Relaxed structures: Ba4SSe3

In Ba4SSe3, every Ba atom was replaced by Ca or Pb. Each began in the structure of Ba4SSe3, and the atoms and the lattice relaxed within its symmetry.

Ba4SSe3 (R-3m), relaxed in r2SCAN (VASP):
{"group": "R-3m", "cell": {"a": 4.658, "c": 45.659}, "sites": [["Ba", "6c", 0, 0, 0.127], ["Ba", "6c", 0, 0, 0.3757], ["S", "3b", 0, 0, 0.5], ["Se", "3a", 0, 0, 0], ["Se", "6c", 0, 0, 0.2487]]}

Ba4SSe3 (R-3m), relaxed in MS-PBEl (VASP):
{"group": "R-3m", "cell": {"a": 4.691, "c": 45.992}, "sites": [["Ba", "6c", 0, 0, 0.127], ["Ba", "6c", 0, 0, 0.3757], ["S", "3b", 0, 0, 0.5], ["Se", "3a", 0, 0, 0], ["Se", "6c", 0, 0, 0.2487]]}

Ca4SSe3 (R-3m), relaxed in r2SCAN (VASP):
{"group": "R-3m", "cell": {"a": 4.159, "c": 40.781}, "sites": [["Ca", "6c", 0, 0, 0.1271], ["Ca", "6c", 0, 0, 0.3757], ["S", "3b", 0, 0, 0.5], ["Se", "3a", 0, 0, 0], ["Se", "6c", 0, 0, 0.2486]]}

Ca4SSe3 (R-3m), relaxed in PBEsol (VASP):
{"group": "R-3m", "cell": {"a": 4.112, "c": 40.321}, "sites": [["Ca", "6c", 0, 0, 0.1272], ["Ca", "6c", 0, 0, 0.3757], ["S", "3b", 0, 0, 0.5], ["Se", "3a", 0, 0, 0], ["Se", "6c", 0, 0, 0.2485]]}

Ca4SSe3 (R-3m), relaxed in MS-PBEl (VASP):
{"group": "R-3m", "cell": {"a": 4.204, "c": 41.289}, "sites": [["Ca", "6c", 0, 0, 0.1271], ["Ca", "6c", 0, 0, 0.3756], ["S", "3b", 0, 0, 0.5], ["Se", "3a", 0, 0, 0], ["Se", "6c", 0, 0, 0.2486]]}

Pb4SSe3 (R-3m), relaxed in r2SCAN (VASP):
{"group": "R-3m", "cell": {"a": 4.332, "c": 42.43}, "sites": [["Pb", "6c", 0, 0, 0.1273], ["Pb", "6c", 0, 0, 0.3757], ["S", "3b", 0, 0, 0.5], ["Se", "3a", 0, 0, 0], ["Se", "6c", 0, 0, 0.2485]]}

Pb4SSe3 (R-3m), relaxed in MS-PBEl (VASP):
{"group": "R-3m", "cell": {"a": 4.338, "c": 42.531}, "sites": [["Pb", "6c", 0, 0, 0.1271], ["Pb", "6c", 0, 0, 0.3757], ["S", "3b", 0, 0, 0.5], ["Se", "3a", 0, 0, 0], ["Se", "6c", 0, 0, 0.2487]]}

Pb4SSe3 (R-3m), held on the lattice of Ba4SSe3, relaxed in r2SCAN (VASP):
{"group": "R-3m", "cell": {"a": 4.658, "c": 45.659}, "sites": [["Pb", "6c", 0, 0, 0.127], ["Pb", "6c", 0, 0, 0.3757], ["S", "3b", 0, 0, 0.5], ["Se", "3a", 0, 0, 0], ["Se", "6c", 0, 0, 0.2487]]}

Pb4SSe3 (R-3m), held on the lattice of Ba4SSe3, relaxed in PBEsol (VASP):
{"group": "R-3m", "cell": {"a": 4.591, "c": 45.012}, "sites": [["Pb", "6c", 0, 0, 0.1271], ["Pb", "6c", 0, 0, 0.3757], ["S", "3b", 0, 0, 0.5], ["Se", "3a", 0, 0, 0], ["Se", "6c", 0, 0, 0.2487]]}

Pb4SSe3 (R-3m), held on the lattice of Ba4SSe3, relaxed in MS-PBEl (VASP):
{"group": "R-3m", "cell": {"a": 4.691, "c": 45.994}, "sites": [["Pb", "6c", 0, 0, 0.1269], ["Pb", "6c", 0, 0, 0.3756], ["S", "3b", 0, 0, 0.5], ["Se", "3a", 0, 0, 0], ["Se", "6c", 0, 0, 0.2488]]}
